Relaxed crystal structures

PbSnS3 (Pnma), relaxed in HSE06+D3:
{"group": "Pnma", "cell": {"a": 8.518, "b": 3.774, "c": 13.837}, "sites": [["Pb", "4c", -0.0199, 0.25, 0.1745], ["Sn", "4c", 0.1702, 0.25, 0.5535], ["S", "4c", 0.0198, 0.25, 0.3939], ["S", "4c", 0.1562, 0.25, 0.9929], ["S", "4c", 0.2905, 0.25, 0.7152]]}
